Relaxed structures: Pm-3m TlBr(110) on P63/mmc WSe2(0001)

5 cells of TlBr(110) on 12 of WSe2(0001), with [1-12] along [11-20]; the film is strained by +2.2% and +0.2% in the plane and −0.8% along its normal. The learned potential PET-MAD placed the film on the substrate, for up to three pairs of terminations. DFT then relaxed up to 6 Å on each side of the interface, with the rest of the substrate held and the rest of the film rigid, and the same atoms of each slab alone.

The interface (35 Br, 96 Se, 35 Tl and 48 W atoms), relaxed in r2SCAN+rVV10:
214
Lattice="-9.8979 0 0 3.2993 -11.4292 0 0 0 57.6" pbc="T T F"
Se -4.942 -10.484 7.166
Se -1.643 -10.484 7.166
Se 1.656 -10.484 7.166
Se -6.592 -7.626 7.166
Se -3.293 -7.626 7.166
Se 0.006 -7.626 7.166
Se -8.242 -4.769 7.166
Se -4.942 -4.769 7.166
Se -1.643 -4.769 7.166
Se -6.592 -1.912 7.166
Se -3.293 -1.912 7.166
Se 0.006 -1.912 7.166
W -6.595 -9.531 8.829
W -3.296 -9.531 8.829
W 0.004 -9.531 8.829
W -4.945 -6.674 8.829
W -1.646 -6.674 8.829
W 1.653 -6.674 8.829
W -6.595 -3.817 8.829
W -3.296 -3.817 8.829
W 0.004 -3.817 8.829
W -8.245 -0.959 8.829
W -4.945 -0.959 8.829
W -1.646 -0.959 8.829
Se -4.945 -10.484 10.49
Se -1.646 -10.484 10.49
Se 1.653 -10.484 10.49
Se -6.595 -7.627 10.49
Se -3.296 -7.627 10.49
Se 0.004 -7.627 10.49
Se -8.245 -4.769 10.49
Se -4.945 -4.769 10.49
Se -1.646 -4.769 10.49
Se -6.595 -1.912 10.49
Se -3.296 -1.912 10.49
Se 0.004 -1.912 10.49
Se -6.599 -9.524 13.806
Se -3.299 -9.524 13.806
Se 0 -9.524 13.806
Se -4.949 -6.667 13.806
Se -1.65 -6.667 13.806
Se 1.65 -6.667 13.806
Se -6.599 -3.81 13.806
Se -3.299 -3.81 13.806
Se 0 -3.81 13.806
Se -8.248 -0.952 13.806
Se -4.949 -0.952 13.806
Se -1.65 -0.952 13.806
W -4.949 -10.477 15.472
W -1.65 -10.477 15.472
W 1.65 -10.477 15.472
W -6.599 -7.619 15.472
W -3.299 -7.619 15.472
W 0 -7.619 15.472
W -8.248 -4.762 15.472
W -4.949 -4.762 15.472
W -1.65 -4.762 15.472
W -6.599 -1.905 15.472
W -3.299 -1.905 15.472
W 0 -1.905 15.472
Se -6.599 -9.524 17.138
Se -3.299 -9.524 17.138
Se 0 -9.524 17.138
Se -4.949 -6.667 17.138
Se -1.65 -6.667 17.138
Se 1.65 -6.667 17.138
Se -6.599 -3.81 17.138
Se -3.299 -3.81 17.138
Se 0 -3.81 17.138
Se -8.248 -0.952 17.138
Se -4.949 -0.952 17.138
Se -1.65 -0.952 17.138
Se -4.949 -10.477 20.348
Se -1.65 -10.477 20.348
Se 1.65 -10.477 20.348
Se -6.599 -7.619 20.348
Se -3.299 -7.619 20.348
Se 0 -7.619 20.348
Se -8.248 -4.762 20.348
Se -4.949 -4.762 20.348
Se -1.65 -4.762 20.348
Se -6.599 -1.905 20.348
Se -3.299 -1.905 20.348
Se 0 -1.905 20.348
W -6.599 -9.524 22.014
W -3.299 -9.524 22.014
W 0 -9.524 22.014
W -4.949 -6.667 22.014
W -1.65 -6.667 22.014
W 1.65 -6.667 22.014
W -6.599 -3.81 22.014
W -3.299 -3.81 22.014
W 0 -3.81 22.014
W -8.248 -0.952 22.014
W -4.949 -0.952 22.014
W -1.65 -0.952 22.014
Se -4.949 -10.477 23.68
Se -1.65 -10.477 23.68
Se 1.65 -10.477 23.68
Se -6.599 -7.619 23.68
Se -3.299 -7.619 23.68
Se 0 -7.619 23.68
Se -8.248 -4.762 23.68
Se -4.949 -4.762 23.68
Se -1.65 -4.762 23.68
Se -6.599 -1.905 23.68
Se -3.299 -1.905 23.68
Se 0 -1.905 23.68
Se -6.605 -9.522 26.976
Se -3.302 -9.523 26.978
Se -0.006 -9.522 26.976
Se -4.955 -6.664 26.978
Se -1.657 -6.663 26.984
Se 1.645 -6.665 26.969
Se -6.596 -3.808 26.977
Se -3.307 -3.809 26.982
Se -0.01 -3.81 26.973
Se -8.255 -0.953 26.967
Se -1.66 -0.952 26.978
Se -4.951 -0.946 26.983
W -4.954 -10.479 28.639
W 1.643 -10.474 28.641
W -6.606 -7.615 28.642
W -3.312 -7.623 28.645
W 0.001 -7.619 28.642
W -8.253 -4.759 28.633
W -1.657 -4.755 28.65
W -6.608 -1.901 28.639
W -3.306 -1.908 28.649
W -0.004 -1.905 28.638
W -1.652 -10.467 28.65
W -4.951 -4.763 28.652
Se -6.602 -9.524 30.31
Se -3.312 -9.526 30.314
Se 0.003 -9.518 30.314
Se -4.96 -6.673 30.314
Se -1.655 -6.669 30.303
Se 1.645 -6.654 30.301
Se -6.607 -3.805 30.311
Se -3.308 -3.809 30.323
Se 0.004 -3.808 30.309
Se -8.258 -0.954 30.296
Se -1.652 -0.952 30.306
Se -4.959 -0.945 30.307
Tl 1.771 -10.933 33.651
Br -1.54 -9.813 33.709
Tl -4.78 -8.69 33.716
Br 1.803 -7.55 33.749
Br -4.819 -5.245 33.703
Tl -8.118 -4.112 33.738
Br -1.5 -2.975 33.686
Tl -4.781 -1.888 33.721
Tl -1.503 -6.385 33.785
Br -8.088 -0.67 33.788
Tl -3.144 -10.971 36.386
Br -6.448 -9.816 36.371
Tl 0.145 -8.692 36.396
Br -3.174 -7.541 36.372
Tl -6.448 -6.402 36.379
Br 0.16 -5.239 36.378
Tl -3.152 -4.106 36.397
Br -6.466 -2.991 36.37
Tl 0.137 -1.811 36.381
Br -3.151 -0.68 36.373
Tl 1.796 -10.97 39.177
Br -1.504 -9.827 39.177
Tl -4.803 -8.684 39.177
Br 1.796 -7.541 39.177
Tl -1.504 -6.398 39.177
Br -4.803 -5.255 39.177
Tl -8.102 -4.112 39.177
Br -1.504 -2.969 39.177
Tl -4.803 -1.827 39.177
Br -8.102 -0.684 39.177
Tl -3.153 -10.97 41.948
Br -6.453 -9.827 41.948
Tl 0.146 -8.684 41.948
Br -3.153 -7.541 41.948
Tl -6.452 -6.398 41.948
Br 0.146 -5.255 41.948
Tl -3.153 -4.112 41.948
Br -6.452 -2.969 41.948
Tl 0.146 -1.827 41.948
Br -3.153 -0.684 41.948
Tl 1.796 -10.97 44.72
Br -1.504 -9.827 44.72
Tl -4.803 -8.684 44.72
Br 1.796 -7.541 44.72
Tl -1.504 -6.398 44.72
Br -4.803 -5.255 44.72
Tl -8.102 -4.112 44.72
Br -1.504 -2.969 44.72
Tl -4.803 -1.827 44.72
Br -8.102 -0.684 44.72
Tl -3.139 -10.961 47.575
Br -6.452 -9.822 47.574
Tl 0.161 -8.675 47.575
Br -3.153 -7.536 47.574
Tl -6.438 -6.389 47.575
Br 0.146 -5.25 47.574
Tl -3.139 -4.103 47.575
Br -6.452 -2.964 47.574
Tl 0.161 -1.818 47.575
Br -3.153 -0.678 47.574
Tl 1.795 -10.976 50.291
Br -1.51 -9.823 50.297
Tl -4.803 -8.691 50.291
Br 1.789 -7.537 50.297
Tl -1.504 -6.405 50.291
Br -4.81 -5.252 50.297
Tl -8.102 -4.119 50.291
Br -1.51 -2.966 50.297
Tl -4.803 -1.833 50.291
Br -8.109 -0.68 50.297

The strained slab of Pm-3m TlBr(110) alone (35 Br and 35 Tl atoms), relaxed in r2SCAN+rVV10:
70
Lattice="-9.8979 0 0 3.2993 -11.4292 0 0 0 30.24" pbc="T T F"
Br -1.516 -9.818 6.831
Br 1.782 -7.531 6.832
Br -4.818 -5.243 6.83
Br -1.52 -2.957 6.83
Br -8.117 -0.673 6.83
Tl 1.798 -10.97 6.866
Tl -4.779 -8.721 6.866
Tl -1.49 -6.415 6.863
Tl -8.091 -4.124 6.868
Tl -4.773 -1.869 6.869
Tl -3.138 -10.982 9.509
Br -6.455 -9.825 9.507
Tl 0.152 -8.682 9.517
Br -3.154 -7.541 9.507
Tl -6.441 -6.404 9.505
Br 0.145 -5.253 9.507
Tl -3.141 -4.119 9.518
Br -6.454 -2.97 9.507
Tl 0.153 -1.824 9.507
Br -3.154 -0.682 9.507
Tl 1.796 -10.976 12.343
Br -1.504 -9.833 12.343
Tl -4.803 -8.69 12.343
Br 1.796 -7.547 12.343
Tl -1.504 -6.404 12.343
Br -4.803 -5.261 12.343
Tl -8.102 -4.119 12.343
Br -1.504 -2.976 12.343
Tl -4.803 -1.833 12.343
Br -8.102 -0.69 12.343
Tl -3.153 -10.976 15.114
Br -6.453 -9.833 15.114
Tl 0.146 -8.69 15.114
Br -3.153 -7.547 15.114
Tl -6.453 -6.404 15.114
Br 0.146 -5.261 15.114
Tl -3.153 -4.119 15.114
Br -6.453 -2.976 15.114
Tl 0.146 -1.833 15.114
Br -3.153 -0.69 15.114
Tl 1.796 -10.976 17.886
Br -1.504 -9.833 17.886
Tl -4.803 -8.69 17.886
Br 1.796 -7.547 17.886
Tl -1.504 -6.404 17.886
Br -4.803 -5.261 17.886
Tl -8.102 -4.119 17.886
Br -1.504 -2.976 17.886
Tl -4.803 -1.833 17.886
Br -8.102 -0.69 17.886
Tl -3.139 -10.967 20.741
Br -6.452 -9.828 20.74
Tl 0.16 -8.681 20.741
Br -3.153 -7.542 20.74
Tl -6.438 -6.396 20.741
Br 0.146 -5.256 20.74
Tl -3.139 -4.11 20.741
Br -6.452 -2.97 20.74
Tl 0.161 -1.824 20.741
Br -3.153 -0.685 20.74
Tl 1.795 -10.983 23.458
Br -1.511 -9.829 23.463
Tl -4.803 -8.697 23.458
Br 1.789 -7.544 23.463
Tl -1.504 -6.411 23.458
Br -4.81 -5.258 23.463
Tl -8.103 -4.125 23.458
Br -1.51 -2.972 23.463
Tl -4.803 -1.839 23.458
Br -8.109 -0.686 23.463
